Relaxed structures from a DFT study of H on N's site in Al7BN8 (Cm)

They can include metastable forms and reference structures, such as a clean host or a free molecule. Learned potentials proposed many of the starting structures, and made any amorphous part.

A periodic cell (Al42B6HN47, charge +2), relaxed in r2SCAN:
96
Lattice="9.7657 0 0.0055 4.8829 -9.1373 0.0027 -0.0177 0 -10.5579" pbc="T T T"
N 12.899 -6.121 -10.517
N 8.016 -3.045 -10.529
Al 9.893 -3.048 -10.532
N 3.134 -0.025 -10.549
H 5.381 -7.618 -9.648
Al 7.833 -7.632 -9.632
N 10.283 -7.585 -9.632
Al 12.201 -7.593 -9.637
Al 2.491 -4.598 -9.63
N 5.489 -4.556 -9.626
N 10.381 -4.585 -9.624
Al 7.375 -4.529 -9.63
N 5.48 -1.562 -9.626
Al 7.35 -1.581 -9.618
Al 2.488 -1.493 -9.634
N 10.367 -1.465 -9.626
N 7.919 -7.737 -7.785
Al 9.868 -7.615 -7.8
N 12.797 -7.529 -7.833
N 3.03 -4.698 -7.789
Al 4.942 -4.567 -7.846
Al 9.83 -4.548 -7.846
N 7.915 -4.449 -7.798
N 7.909 -1.667 -7.792
Al 4.943 -1.514 -7.845
Al 9.816 -1.543 -7.845
N 3.027 -1.387 -7.795
Al 4.884 -7.614 -7.708
N 5.702 -9.133 -7.037
N 5.537 -6.093 -7.011
Al 7.382 -6.081 -6.977
N 10.596 -6.074 -7.002
B 12.205 -6.029 -6.963
B 7.331 -3.051 -6.985
Al 2.493 -3.038 -6.972
N 5.7 -3.049 -7.013
N 10.422 -3.039 -6.991
B 2.46 -0.023 -6.99
N 5.539 -0.005 -6.987
Al 7.373 -0.033 -6.976
N 12.747 -6.086 -5.407
N 7.86 -3.047 -5.398
N 2.971 -0.004 -5.409
Al 4.879 -6.081 -5.267
N 8.015 -6.091 -5.258
N 3.138 -3.046 -5.254
Al 5.013 -3.044 -5.255
Al 9.758 -3.046 -5.274
Al 4.875 -0.005 -5.269
N 8.022 0 -5.261
Al 9.889 -6.083 -5.242
Al 0.129 -0.005 -5.25
N 5.495 -7.587 -4.365
Al 7.379 -7.581 -4.374
N 10.373 -7.637 -4.359
Al 12.251 -7.647 -4.38
N 5.5 -4.594 -4.358
Al 7.381 -4.6 -4.367
Al 2.492 -4.53 -4.365
N 10.378 -4.538 -4.351
Al 2.498 -1.56 -4.369
N 5.497 -1.499 -4.355
Al 7.376 -1.492 -4.369
N 10.384 -1.546 -4.359
Al 4.943 -7.626 -2.6
Al 9.84 -7.599 -2.585
Al 9.84 -4.574 -2.581
Al 4.953 -4.545 -2.593
Al 4.951 -1.543 -2.586
Al 9.845 -1.519 -2.595
N 12.798 -7.75 -2.525
N 7.92 -7.483 -2.517
N 7.917 -4.709 -2.512
N 3.04 -4.446 -2.514
N 3.032 -1.649 -2.517
N 7.927 -1.39 -2.516
B 7.351 -6.097 -1.752
N 5.712 -0.001 -1.754
B 7.324 -0.002 -1.774
N 5.541 -9.12 -1.706
Al 7.387 -9.135 -1.709
N 5.709 -6.106 -1.738
N 10.434 -6.088 -1.716
Al 12.271 -6.098 -1.712
B 2.454 -3.044 -1.722
N 5.544 -3.049 -1.708
Al 7.385 -3.047 -1.699
N 10.59 -3.038 -1.73
N 12.718 -9.134 -0.089
N 7.861 -6.09 -0.112
N 2.98 -3.05 -0.108
Al 9.671 -0.138 -0.082
Al 4.99 -5.989 -0.05
Al 9.791 -6.041 -0.018
Al 4.875 -3.042 0
Al 5.053 -0.042 -0.007

A periodic cell (Al42B6HN47), relaxed in r2SCAN:
96
Lattice="9.7657 0 0.0055 4.8829 -9.1373 0.0027 -0.0177 0 -10.5579" pbc="T T T"
N 8.007 -9.121 -10.528
Al 9.896 -9.124 -10.543
Al 5.07 -6.09 -10.535
N 12.948 -6.117 -10.519
N 8.026 -3.035 -10.546
Al 9.909 -3.049 -10.547
Al 9.695 -0.023 -10.48
Al 7.368 -1.549 -9.657
N 10.429 -1.524 -9.658
Al 7.409 -7.621 -9.646
N 10.381 -7.58 -9.637
Al 12.269 -7.598 -9.63
Al 2.51 -4.603 -9.645
N 10.389 -4.595 -9.638
N 5.507 -4.534 -9.636
Al 7.385 -4.514 -9.642
Al 2.519 -1.496 -9.648
N 5.483 -1.542 -9.647
H 14.028 -8.866 -8.885
Al 4.891 -7.654 -7.888
Al 9.844 -7.599 -7.857
Al 4.943 -4.572 -7.861
Al 9.835 -4.52 -7.856
Al 4.962 -1.499 -7.859
Al 9.819 -1.466 -7.896
N 7.917 -7.727 -7.808
N 12.745 -7.387 -7.756
N 3.03 -4.654 -7.804
N 7.918 -4.434 -7.805
N 7.895 -1.655 -7.801
N 3.053 -1.377 -7.8
N 5.747 -9.115 -7.006
B 7.351 -9.128 -6.992
N 10.427 -9.116 -7
Al 12.269 -9.112 -6.993
N 5.524 -6.115 -7.039
Al 7.371 -6.082 -6.993
N 10.564 -6.053 -7.011
B 12.2 -6.066 -6.991
Al 2.489 -3.013 -6.987
N 5.7 -3.041 -7.02
B 7.333 -3.027 -7.007
N 10.412 -2.993 -7.007
N 7.878 -9.122 -5.394
N 12.743 -6.065 -5.391
N 7.863 -3.031 -5.407
Al 5.023 -9.119 -5.26
Al 9.77 -9.12 -5.279
N 12.909 -9.119 -5.267
Al 4.875 -6.09 -5.299
N 8.008 -6.079 -5.265
Al 9.886 -6.068 -5.26
N 3.132 -3.027 -5.257
Al 5.009 -3.034 -5.265
Al 9.764 -3.017 -5.284
N 5.5 -7.575 -4.353
Al 7.381 -7.569 -4.37
N 10.381 -7.617 -4.364
Al 12.263 -7.625 -4.376
N 5.497 -4.589 -4.373
Al 7.38 -4.585 -4.38
Al 2.495 -4.52 -4.371
N 10.377 -4.521 -4.361
Al 2.499 -1.537 -4.367
N 5.501 -1.485 -4.367
Al 7.384 -1.477 -4.38
N 10.383 -1.522 -4.344
Al 4.951 -7.62 -2.577
Al 9.847 -7.589 -2.586
Al 9.851 -4.568 -2.582
Al 4.964 -4.549 -2.59
Al 4.956 -1.524 -2.591
Al 9.841 -1.487 -2.561
N 12.805 -7.726 -2.537
N 7.927 -7.476 -2.522
N 7.93 -4.692 -2.53
N 3.047 -4.436 -2.522
N 3.038 -1.633 -2.519
N 7.924 -1.391 -2.538
N 10.576 -9.128 -1.753
N 5.533 -9.107 -1.658
Al 7.38 -9.122 -1.693
N 5.725 -6.085 -1.744
B 7.353 -6.082 -1.743
N 10.444 -6.08 -1.711
Al 12.291 -6.093 -1.698
B 2.467 -3.042 -1.725
N 5.555 -3.037 -1.729
Al 7.396 -3.037 -1.714
N 10.601 -3.034 -1.744
B 7.327 -0.002 -1.732
N 7.825 0 -0.193
N 7.871 -6.077 -0.125
N 3.007 -3.054 -0.132
Al 9.783 -6.085 0.001
Al 4.898 -3.044 -0.013

A periodic cell (Al42B6HN47, charge -2), relaxed in r2SCAN:
96
Lattice="9.7657 0 0.0055 4.8829 -9.1373 0.0027 -0.0177 0 -10.5579" pbc="T T T"
N 8.006 -9.1 -10.505
Al 9.895 -9.127 -10.533
Al 5.108 -6.154 -10.522
N 12.954 -6.145 -10.514
N 7.993 -3.097 -10.523
Al 9.875 -3.062 -10.525
Al 14.527 -9.08 -10.355
N 5.453 -4.539 -9.651
Al 7.366 -1.575 -9.651
Al 12.357 -7.674 -9.584
N 10.414 -7.594 -9.629
Al 7.377 -7.528 -9.63
Al 2.51 -4.633 -9.636
Al 7.354 -4.641 -9.602
N 10.383 -4.612 -9.63
N 5.473 -1.558 -9.648
Al 2.491 -1.479 -9.64
N 10.394 -1.526 -9.645
H 6.9 -6.155 -8.836
Al 4.783 -7.744 -7.948
Al 4.917 -4.621 -7.864
Al 4.957 -1.541 -7.86
Al 9.783 -1.456 -7.89
N 7.958 -7.858 -7.758
Al 9.857 -7.643 -7.849
N 2.998 -4.669 -7.783
Al 9.817 -4.518 -7.842
N 7.865 -1.703 -7.778
N 3.05 -1.425 -7.799
N 12.671 -7.369 -7.679
N 7.925 -4.382 -7.749
Al 7.317 -6.141 -7.124
N 5.451 -6.183 -7.041
N 10.526 -6.059 -7
B 12.155 -6.072 -6.959
N 5.674 -3.083 -7.015
B 7.343 -3.063 -7.009
Al 2.473 -3.029 -6.981
N 10.399 -2.989 -6.992
N 0.861 -0.005 -6.994
B 2.486 -0.015 -7.002
N 5.548 -0.03 -6.992
Al 7.392 -0.001 -7.014
N 12.714 -6.073 -5.354
N 7.85 -3.044 -5.387
N 2.989 -0.028 -5.372
Al 4.849 -6.123 -5.305
N 7.958 -6.107 -5.321
Al 9.832 -6.086 -5.27
Al 4.985 -3.06 -5.269
Al 9.745 -3.027 -5.272
Al 0.127 -0.004 -5.261
Al 4.875 -0.013 -5.284
N 8.012 -0.008 -5.264
N 3.105 -3.044 -5.239
Al 7.361 -7.593 -4.399
N 10.361 -7.635 -4.378
Al 12.244 -7.646 -4.379
N 5.472 -4.612 -4.38
Al 7.356 -4.612 -4.414
Al 2.473 -4.539 -4.353
N 10.356 -4.542 -4.364
N 5.481 -1.514 -4.36
Al 7.367 -1.505 -4.377
N 5.48 -7.602 -4.346
Al 2.477 -1.553 -4.344
N 10.364 -1.539 -4.316
Al 4.945 -7.64 -2.56
Al 9.829 -7.611 -2.598
N 7.918 -7.507 -2.565
N 7.921 -4.696 -2.579
Al 4.953 -4.572 -2.59
Al 9.835 -4.584 -2.585
Al 4.93 -1.542 -2.583
N 12.792 -7.759 -2.546
N 3.034 -4.449 -2.511
N 3.012 -1.643 -2.498
Al 9.818 -1.491 -2.526
N 7.903 -1.427 -2.544
N 5.722 -6.091 -1.769
B 7.385 -6.09 -1.768
N 5.665 -0.008 -1.768
Al 7.351 -9.112 -1.658
N 10.461 -6.101 -1.742
Al 12.301 -6.126 -1.687
B 2.447 -3.054 -1.7
N 5.537 -3.054 -1.731
Al 7.382 -3.072 -1.704
N 10.577 -3.055 -1.728
B 7.308 -0.037 -1.742
N 5.501 -9.117 -1.612
N 7.947 -6.072 -0.282
N 7.783 -0.058 -0.24
N 2.982 -3.058 -0.127
Al 9.813 -6.108 -0.02
Al 4.878 -3.057 -0.009

A periodic cell (Al42B6HN47, charge -4), relaxed in r2SCAN:
96
Lattice="9.7657 0 0.0055 4.8829 -9.1373 0.0027 -0.0177 0 -10.5579" pbc="T T T"
N 7.972 -9.091 -10.482
Al 5.116 -6.16 -10.528
N 7.969 -3.124 -10.51
Al 9.851 -3.066 -10.526
Al 4.977 -0.016 -10.532
Al 14.497 -9.112 -10.357
Al 12.346 -7.678 -9.657
Al 2.516 -4.633 -9.702
N 10.405 -7.613 -9.649
Al 7.371 -7.504 -9.616
Al 7.358 -4.664 -9.593
N 10.386 -4.615 -9.644
N 5.457 -4.547 -9.639
N 5.443 -1.582 -9.631
Al 7.33 -1.619 -9.633
Al 2.478 -1.477 -9.615
N 10.383 -1.545 -9.635
H 6.95 -6.112 -8.8
Al 4.799 -7.746 -7.986
Al 9.847 -7.649 -7.865
N 2.991 -4.667 -7.851
Al 4.908 -4.635 -7.858
Al 9.816 -4.523 -7.855
Al 9.783 -1.455 -7.882
N 12.665 -7.4 -7.768
N 7.863 -1.685 -7.773
Al 4.944 -1.551 -7.844
N 3.044 -1.433 -7.774
N 7.954 -7.868 -7.743
N 7.924 -4.367 -7.734
Al 7.314 -6.143 -7.102
Al 12.272 -9.116 -6.989
N 5.445 -6.191 -7.016
N 10.499 -6.07 -7.04
B 12.16 -6.088 -7.029
Al 2.477 -3.063 -6.971
N 5.67 -3.086 -7.008
B 7.352 -3.058 -6.993
N 10.4 -2.999 -6.99
N 0.862 -0.011 -6.987
B 2.492 -0.025 -6.978
N 5.544 -0.03 -6.994
N 12.673 -6.075 -5.548
N 7.86 -3.037 -5.387
N 2.999 -0.041 -5.364
N 7.972 -6.109 -5.312
Al 9.859 -6.094 -5.276
Al 4.978 -3.067 -5.258
Al 9.762 -3.044 -5.259
Al 0.119 -0.003 -5.255
Al 4.892 -0.005 -5.27
N 12.887 -9.113 -5.24
Al 4.793 -6.128 -5.249
N 3.099 -3.082 -5.223
N 5.505 -7.627 -4.351
Al 7.372 -7.599 -4.379
N 10.384 -7.634 -4.375
N 5.493 -4.6 -4.389
Al 7.362 -4.613 -4.4
N 10.377 -4.556 -4.365
N 5.476 -1.517 -4.355
Al 7.366 -1.493 -4.359
Al 12.308 -7.539 -4.291
Al 2.536 -4.658 -4.286
Al 2.471 -1.575 -4.331
N 10.354 -1.542 -4.311
Al 9.869 -7.633 -2.589
Al 4.825 -7.549 -2.589
N 7.949 -7.503 -2.553
Al 4.83 -4.681 -2.619
N 7.95 -4.715 -2.575
Al 9.872 -4.577 -2.58
Al 4.893 -1.583 -2.576
N 2.979 -1.568 -2.488
N 7.878 -1.51 -2.529
Al 9.784 -1.462 -2.514
N 12.7 -8.004 -2.442
N 2.949 -4.227 -2.423
Al 12.39 -6.129 -1.898
B 7.407 -6.096 -1.758
N 10.504 -6.107 -1.762
Al 7.317 -9.064 -1.651
N 5.793 -6.099 -1.736
N 5.503 -3.118 -1.747
Al 7.353 -3.134 -1.704
B 2.419 -2.977 -1.685
N 10.533 -3.006 -1.712
N 5.615 -0.073 -1.743
B 7.273 -0.129 -1.711
N 5.459 -9.064 -1.61
N 7.99 -6.074 -0.268
N 7.748 -0.135 -0.186
N 2.97 -3.013 -0.092
N 12.978 -6.153 -0.039
Al 9.849 -6.115 -0.047
Al 4.86 -3.078 -0.02

A periodic cell (Al42B6HN47, charge -3, atomic moments summing to 0.4 μB), relaxed in r2SCAN:
96
Lattice="9.7657 0 0.0055 4.8829 -9.1373 0.0027 -0.0177 0 -10.5579" pbc="T T T"
N 7.95 -9.089 -10.486
Al 5.067 -6.131 -10.546
N 7.96 -3.116 -10.505
Al 9.841 -3.058 -10.527
Al 4.957 -0.014 -10.53
Al 14.556 -9.11 -10.431
N 10.368 -7.602 -9.651
Al 12.275 -7.632 -9.689
Al 2.504 -4.616 -9.704
Al 7.396 -7.508 -9.615
Al 7.341 -4.659 -9.599
N 10.377 -4.606 -9.648
N 5.441 -4.544 -9.644
N 5.444 -1.569 -9.629
Al 7.329 -1.615 -9.624
Al 2.466 -1.474 -9.613
N 10.361 -1.523 -9.623
H 6.865 -6.164 -8.815
Al 4.863 -7.69 -7.927
Al 9.832 -7.659 -7.861
N 3 -4.688 -7.859
Al 4.915 -4.623 -7.856
Al 9.82 -4.544 -7.861
Al 9.806 -1.512 -7.855
N 12.712 -7.476 -7.825
N 7.888 -1.657 -7.779
Al 4.935 -1.546 -7.844
N 3.03 -1.437 -7.775
N 7.937 -7.866 -7.75
N 7.923 -4.377 -7.749
Al 7.317 -6.134 -7.087
N 10.521 -6.096 -7.056
B 12.181 -6.11 -7.058
Al 12.253 -9.128 -6.962
N 5.455 -6.163 -6.991
Al 2.486 -3.084 -6.966
N 5.68 -3.074 -7.009
B 7.351 -3.058 -6.986
N 10.41 -3.034 -6.985
N 0.829 -0.021 -6.998
B 2.482 -0.033 -6.981
N 5.534 -0.031 -6.988
N 12.679 -6.099 -5.581
N 7.863 -3.037 -5.387
N 2.988 -0.044 -5.377
N 7.987 -6.112 -5.316
Al 9.878 -6.102 -5.279
Al 4.988 -3.066 -5.253
Al 9.766 -3.058 -5.256
Al 4.885 -0.009 -5.262
N 12.884 -9.114 -5.227
Al 4.79 -6.126 -5.229
N 3.11 -3.095 -5.224
Al 0.114 -0.009 -5.248
N 5.506 -7.63 -4.351
Al 7.374 -7.599 -4.384
N 10.384 -7.641 -4.37
N 5.501 -4.599 -4.384
Al 7.37 -4.62 -4.398
N 10.386 -4.564 -4.367
Al 12.307 -7.534 -4.286
Al 2.545 -4.678 -4.289
Al 2.475 -1.585 -4.337
N 10.355 -1.552 -4.319
N 5.478 -1.516 -4.347
Al 7.366 -1.491 -4.345
Al 4.834 -7.557 -2.594
Al 9.87 -7.629 -2.586
N 7.947 -7.498 -2.553
Al 4.841 -4.657 -2.618
N 7.948 -4.712 -2.569
Al 9.874 -4.577 -2.586
Al 4.905 -1.573 -2.568
N 2.99 -1.572 -2.493
N 7.885 -1.494 -2.506
Al 9.792 -1.476 -2.527
N 12.713 -7.988 -2.426
N 2.959 -4.23 -2.42
Al 12.376 -6.115 -1.905
B 7.401 -6.097 -1.76
N 10.495 -6.103 -1.76
Al 7.331 -9.07 -1.671
N 5.774 -6.101 -1.735
N 5.505 -3.107 -1.738
Al 7.352 -3.128 -1.7
B 2.423 -2.977 -1.689
N 10.536 -3.007 -1.71
N 5.636 -0.063 -1.721
B 7.297 -0.106 -1.69
N 5.479 -9.076 -1.644
N 7.968 -6.077 -0.26
Al 9.831 -6.099 -0.055
N 2.962 -3.001 -0.089
N 7.793 -0.099 -0.12
N 12.949 -6.134 -0.043
Al 4.853 -3.064 -0.018

A periodic cell (Al42B6HN47, charge -1, atomic moments summing to 0.4 μB), relaxed in r2SCAN:
96
Lattice="9.7657 0 0.0055 4.8829 -9.1373 0.0027 -0.0177 0 -10.5579" pbc="T T T"
N 8.004 -9.095 -10.513
Al 9.897 -9.123 -10.535
Al 14.549 -9.049 -10.515
Al 5.011 -6.217 -10.533
N 12.878 -6.063 -10.531
N 8.01 -3.049 -10.544
Al 9.894 -3.023 -10.546
Al 12.312 -7.594 -9.652
N 5.478 -4.589 -9.655
Al 7.36 -4.545 -9.656
Al 7.358 -1.558 -9.663
N 10.408 -1.474 -9.687
Al 7.372 -7.606 -9.574
N 10.404 -7.58 -9.635
Al 2.487 -4.58 -9.644
N 10.371 -4.574 -9.641
N 5.47 -1.559 -9.648
Al 2.501 -1.468 -9.65
H 14.002 -8.894 -8.848
Al 4.971 -7.637 -7.936
Al 9.883 -7.601 -7.851
Al 4.946 -4.588 -7.868
Al 9.829 -4.515 -7.863
Al 4.968 -1.502 -7.86
Al 9.822 -1.434 -7.915
N 12.778 -7.372 -7.762
N 3.03 -4.644 -7.803
N 7.913 -4.442 -7.809
N 7.896 -1.668 -7.805
N 3.06 -1.374 -7.796
N 7.987 -7.737 -7.746
N 5.771 -9.112 -6.989
B 7.374 -9.118 -6.977
N 10.457 -9.126 -6.998
Al 12.301 -9.103 -7.009
N 5.531 -6.101 -7.002
Al 7.375 -6.093 -6.985
B 12.217 -6.059 -7.001
N 10.58 -6.043 -7.014
Al 2.488 -3.005 -6.991
N 5.699 -3.048 -7.026
B 7.334 -3.033 -7.018
N 10.41 -2.981 -7.024
N 7.891 -9.125 -5.373
N 12.747 -6.062 -5.385
N 7.865 -3.037 -5.412
Al 5.033 -9.114 -5.258
Al 9.783 -9.122 -5.283
N 12.919 -9.12 -5.27
Al 4.879 -6.09 -5.283
N 8.014 -6.077 -5.252
Al 9.891 -6.068 -5.265
N 3.132 -3.025 -5.259
Al 5.01 -3.039 -5.269
Al 9.766 -3.015 -5.299
Al 7.38 -7.568 -4.36
N 10.388 -7.617 -4.368
Al 12.271 -7.626 -4.377
N 5.497 -4.583 -4.362
Al 7.379 -4.585 -4.374
Al 2.497 -4.518 -4.372
N 10.379 -4.517 -4.368
Al 2.499 -1.538 -4.362
N 5.503 -1.49 -4.369
Al 7.385 -1.48 -4.391
N 10.384 -1.53 -4.353
N 5.499 -7.575 -4.337
Al 9.841 -7.591 -2.59
Al 4.964 -4.556 -2.577
Al 9.846 -4.567 -2.586
Al 4.953 -1.532 -2.59
Al 9.838 -1.5 -2.573
N 7.917 -1.402 -2.55
N 12.798 -7.728 -2.536
Al 4.952 -7.624 -2.544
N 7.93 -7.479 -2.521
N 7.932 -4.689 -2.529
N 3.045 -4.431 -2.527
N 3.041 -1.636 -2.517
N 10.558 -9.131 -1.761
Al 7.378 -9.12 -1.682
N 5.734 -6.078 -1.744
B 7.357 -6.086 -1.725
N 10.433 -6.081 -1.724
Al 12.276 -6.085 -1.702
B 2.464 -3.036 -1.721
N 5.55 -3.04 -1.723
Al 7.391 -3.041 -1.714
N 10.596 -3.04 -1.746
N 0.66 -0.004 -1.702
B 7.31 -0.012 -1.731
N 7.776 -0.04 -0.206
N 7.888 -6.088 -0.13
N 2.996 -3.033 -0.13
Al 9.793 -6.086 0.004
Al 4.887 -3.071 -0.007

A periodic cell (Al42B6HN47, charge +1, atomic moments summing to 0.4 μB), relaxed in r2SCAN:
96
Lattice="9.7657 0 0.0055 4.8829 -9.1373 0.0027 -0.0177 0 -10.5579" pbc="T T T"
Al 5.024 -0.009 -10.554
N 8.009 -9.133 -10.531
N 12.947 -6.124 -10.519
Al 9.895 -3.052 -10.537
N 8.015 -3.043 -10.541
Al 9.613 -0.088 -10.519
Al 7.638 -7.589 -9.655
H 5.851 -7.322 -9.694
N 10.35 -7.581 -9.637
Al 12.262 -7.612 -9.634
Al 2.501 -4.607 -9.635
N 10.391 -4.59 -9.628
N 5.502 -4.532 -9.633
Al 7.388 -4.524 -9.644
N 5.458 -1.557 -9.634
Al 7.327 -1.587 -9.637
Al 2.489 -1.487 -9.64
N 10.378 -1.503 -9.628
Al 4.939 -4.585 -7.857
Al 4.933 -1.519 -7.851
Al 9.815 -1.534 -7.857
Al 4.847 -7.671 -7.834
N 7.925 -7.742 -7.804
Al 9.86 -7.618 -7.835
N 12.736 -7.48 -7.774
N 3.026 -4.695 -7.795
Al 9.828 -4.551 -7.849
N 7.909 -4.451 -7.804
N 7.898 -1.658 -7.805
N 3.023 -1.395 -7.797
N 5.516 -6.142 -7.056
Al 7.366 -6.102 -6.996
N 10.573 -6.076 -7.005
B 12.195 -6.077 -6.977
N 5.693 -3.057 -7.02
Al 2.485 -3.043 -6.979
B 7.325 -3.05 -6.998
N 10.41 -3.037 -6.989
N 0.821 0 -7.03
B 2.452 -0.015 -7.002
N 5.523 -0.009 -6.992
Al 7.354 -0.023 -6.97
N 12.737 -6.089 -5.4
N 7.852 -3.046 -5.406
N 2.965 -0.003 -5.408
Al 4.869 -6.107 -5.3
N 7.998 -6.095 -5.269
Al 9.876 -6.085 -5.254
N 3.124 -3.044 -5.254
Al 5 -3.049 -5.264
Al 9.752 -3.039 -5.271
Al 0.122 -0.002 -5.255
Al 4.864 -0.003 -5.274
N 8.012 -0.004 -5.259
N 5.489 -7.593 -4.355
Al 7.371 -7.583 -4.373
N 10.366 -7.636 -4.364
Al 12.248 -7.646 -4.374
N 5.489 -4.607 -4.381
Al 7.372 -4.601 -4.382
Al 2.487 -4.538 -4.369
N 10.371 -4.539 -4.358
Al 2.484 -1.555 -4.366
N 5.484 -1.503 -4.362
Al 7.366 -1.495 -4.371
N 10.369 -1.538 -4.339
Al 4.939 -7.628 -2.58
Al 9.837 -7.599 -2.586
Al 4.955 -4.55 -2.604
Al 9.844 -4.575 -2.584
Al 4.936 -1.537 -2.589
Al 9.831 -1.498 -2.56
N 12.793 -7.751 -2.527
N 7.917 -7.481 -2.521
N 7.921 -4.699 -2.535
N 3.042 -4.447 -2.52
N 3.016 -1.641 -2.514
N 7.913 -1.397 -2.527
B 7.367 -6.084 -1.755
N 5.684 -0.003 -1.761
Al 7.369 -9.125 -1.689
N 5.724 -6.095 -1.749
N 10.448 -6.088 -1.722
Al 12.285 -6.104 -1.708
B 2.45 -3.045 -1.721
N 5.54 -3.047 -1.723
Al 7.384 -3.048 -1.71
N 10.588 -3.039 -1.734
B 7.306 -0.021 -1.749
N 5.516 -9.106 -1.638
N 7.915 -6.054 -0.146
N 2.982 -3.052 -0.119
N 7.773 -0.036 -0.148
Al 9.813 -6.063 -0.013
Al 5.054 -6 -0.036
Al 4.873 -3.04 -0.011

A periodic cell (Al42B6HN47, charge +2), relaxed in r2SCAN:
96
Lattice="9.7657 0 0.0055 4.8829 -9.1373 0.0027 -0.0177 0 -10.5579" pbc="T T T"
Al 5.01 -6.088 -10.545
N 12.899 -6.093 -10.535
N 8.016 -3.045 -10.538
Al 9.892 -3.049 -10.542
N 3.133 0 -10.545
Al 7.365 -7.649 -9.67
Al 12.268 -7.588 -9.673
Al 2.487 -4.607 -9.655
Al 7.371 -4.533 -9.652
Al 7.384 -1.551 -9.676
Al 2.482 -1.488 -9.673
N 5.49 -7.638 -9.635
N 10.384 -7.601 -9.641
N 10.371 -4.599 -9.632
N 5.489 -4.537 -9.635
N 5.5 -1.535 -9.645
N 10.373 -1.498 -9.632
Al 4.969 -7.601 -7.868
Al 9.79 -7.475 -7.94
Al 4.945 -4.601 -7.867
Al 9.828 -4.535 -7.864
Al 4.909 -1.66 -7.943
Al 9.851 -1.535 -7.865
N 7.947 -7.756 -7.79
N 12.772 -7.502 -7.803
N 3.029 -4.705 -7.798
N 7.912 -4.434 -7.795
N 7.887 -1.639 -7.806
N 3.064 -1.383 -7.793
N 5.707 -9.136 -7.016
N 5.541 -6.097 -6.998
Al 7.376 -6.078 -6.97
N 10.587 -6.098 -7.005
B 12.225 -6.071 -6.978
Al 2.491 -3.061 -6.973
B 7.341 -3.068 -6.981
N 5.704 -3.037 -7.007
N 10.421 -3.039 -6.995
B 2.464 -0.002 -6.997
H 5.527 0.001 -7
Al 7.574 -0.001 -7.001
N 12.745 -6.09 -5.408
N 7.861 -3.049 -5.41
N 2.991 -0.001 -5.419
Al 4.88 -6.091 -5.277
N 8.015 -6.091 -5.254
N 3.133 -3.046 -5.257
Al 9.761 -3.046 -5.274
Al 0.136 0.001 -5.254
N 7.994 -0.001 -5.26
Al 9.882 -6.075 -5.248
Al 5 -3.061 -5.249
Al 9.696 -9.136 -5.11
N 5.488 -7.592 -4.362
Al 7.359 -7.563 -4.357
N 10.39 -7.635 -4.379
Al 12.275 -7.632 -4.361
N 5.498 -4.596 -4.362
Al 7.378 -4.601 -4.359
Al 2.495 -4.538 -4.363
N 10.381 -4.541 -4.359
Al 2.475 -1.575 -4.359
N 5.506 -1.499 -4.381
Al 7.391 -1.507 -4.363
N 10.37 -1.544 -4.359
Al 4.959 -7.625 -2.575
Al 9.842 -7.594 -2.571
Al 4.962 -4.561 -2.58
Al 9.843 -4.575 -2.578
Al 4.959 -1.543 -2.573
Al 9.842 -1.511 -2.573
N 12.805 -7.744 -2.527
N 7.931 -7.493 -2.531
N 7.927 -4.699 -2.521
N 3.045 -4.441 -2.524
N 3.047 -1.648 -2.534
N 7.924 -1.396 -2.529
N 10.594 -9.136 -1.752
N 5.717 -6.091 -1.741
B 7.341 -6.084 -1.726
N 10.438 -6.09 -1.72
Al 12.279 -6.089 -1.705
B 2.459 -3.055 -1.73
N 5.555 -3.046 -1.722
Al 7.396 -3.05 -1.707
N 10.6 -3.044 -1.738
N 0.667 0.001 -1.722
Al 2.504 -0.001 -1.715
B 7.345 -0.001 -1.74
N 7.874 -6.093 -0.118
N 2.99 -3.046 -0.12
N 7.875 -0.001 -0.131
Al 9.768 -6.079 -0.016
Al 4.884 -3.059 -0.019
Al 0.01 0 -0.011
Al 5.019 0.001 -0.004
